Relaxed structures from a DFT study of an adatom of F on free-standing monolayer 1T-ZrSe2

They can include metastable forms and reference structures, such as a clean host or a free molecule. Learned potentials proposed many of the starting structures, and made any amorphous part.

A slab (FSe72Zr36, charge -1), relaxed in rev-vdW-DF2:
109
Lattice="22.6628 0 0 -11.3314 19.6266 0 0 0 19" pbc="T T F"
Se 9.418 1.073 7.148
Se 13.24 1.073 7.145
Se 11.329 4.352 7.108
Se 5.639 7.623 7.144
Se 9.433 7.639 7.107
Se 13.227 7.64 7.106
Se 17.022 7.624 7.141
Se -3.769 10.912 7.134
Se -0.001 10.898 7.135
Se 3.768 10.911 7.133
Se 7.55 10.934 7.144
Se 15.111 10.935 7.145
Se -1.898 14.182 7.139
Se 1.894 14.181 7.137
Se -0.002 17.436 7.137
Se 7.504 4.333 7.162
Se 15.156 4.334 7.157
Se -1.867 7.606 7.19
Se 1.867 7.606 7.192
Se 11.331 10.963 7.161
Se -5.681 14.211 7.198
Se 5.679 14.208 7.194
Se -3.814 17.443 7.2
Se 3.811 17.442 7.194
Se 5.592 1.062 7.292
Se 17.069 1.062 7.285
Se 0.001 4.309 7.35
Se 3.716 4.313 7.288
Se 18.946 4.313 7.283
Se 9.454 14.253 7.289
Se 13.207 14.255 7.292
Se -7.601 17.474 7.358
Se 7.6 17.473 7.352
Se 1.688 0.975 7.75
Se 20.974 0.975 7.744
Se 11.332 17.678 7.75
Zr 11.331 -0.002 8.707
Zr 9.441 3.268 8.698
Zr 13.219 3.268 8.696
Zr 7.549 6.545 8.697
Zr 11.33 6.544 8.679
Zr 15.112 6.545 8.694
Zr -5.664 9.816 8.703
Zr -1.89 9.815 8.729
Zr 1.889 9.814 8.729
Zr 5.662 9.816 8.704
Zr 9.438 9.818 8.697
Zr 13.223 9.817 8.697
Zr -3.778 13.086 8.734
Zr 0 13.085 8.707
Zr 3.777 13.086 8.731
Zr -1.89 16.357 8.736
Zr 1.887 16.358 8.733
Zr 5.664 3.271 8.839
Zr 16.996 3.272 8.831
Zr -3.768 6.54 8.77
Zr -0.001 6.542 8.835
Zr 3.767 6.54 8.774
Zr -7.553 13.096 8.778
Zr 7.552 13.096 8.776
Zr 11.331 13.086 8.838
Zr -5.669 16.358 8.846
Zr 5.666 16.358 8.839
Zr -3.785 19.62 8.781
Zr 3.785 19.621 8.774
Zr 3.776 0.003 9.004
Zr 18.887 0.003 8.996
Zr 1.889 3.271 8.998
Zr 20.773 3.27 8.995
Zr 9.444 16.356 8.999
Zr 13.216 16.357 9.004
Zr 0 0.002 9.943
Se 11.332 2.188 10.283
Se 15.053 2.191 10.344
Se 5.7 5.499 10.347
Se 9.453 5.46 10.27
Se 13.209 5.46 10.268
Se 16.961 5.497 10.342
Se 7.557 8.722 10.282
Se 11.331 8.711 10.269
Se 15.104 8.721 10.28
Se -3.788 8.761 10.314
Se -0.001 8.784 10.342
Se 3.786 8.762 10.316
Se 9.42 11.941 10.347
Se 13.239 11.941 10.348
Se -5.639 11.966 10.319
Se -1.878 12 10.305
Se 1.877 12.001 10.304
Se 5.637 11.968 10.317
Se -3.724 15.235 10.349
Se 3.725 15.236 10.345
Se 0 15.253 10.307
Se -1.851 18.528 10.322
Se 1.851 18.528 10.319
Se 7.61 2.192 10.35
Se 3.868 2.237 10.535
Se 18.794 2.235 10.528
Se -1.927 5.587 10.451
Se 1.923 5.587 10.455
Se -7.458 15.167 10.461
Se 7.456 15.168 10.457
Se 11.329 15.16 10.535
Se -5.533 18.503 10.462
Se 5.531 18.503 10.455
Se -0.002 2.611 10.737
Se -9.074 18.324 10.743
Se 9.071 18.325 10.737
F -0.003 0.003 11.894
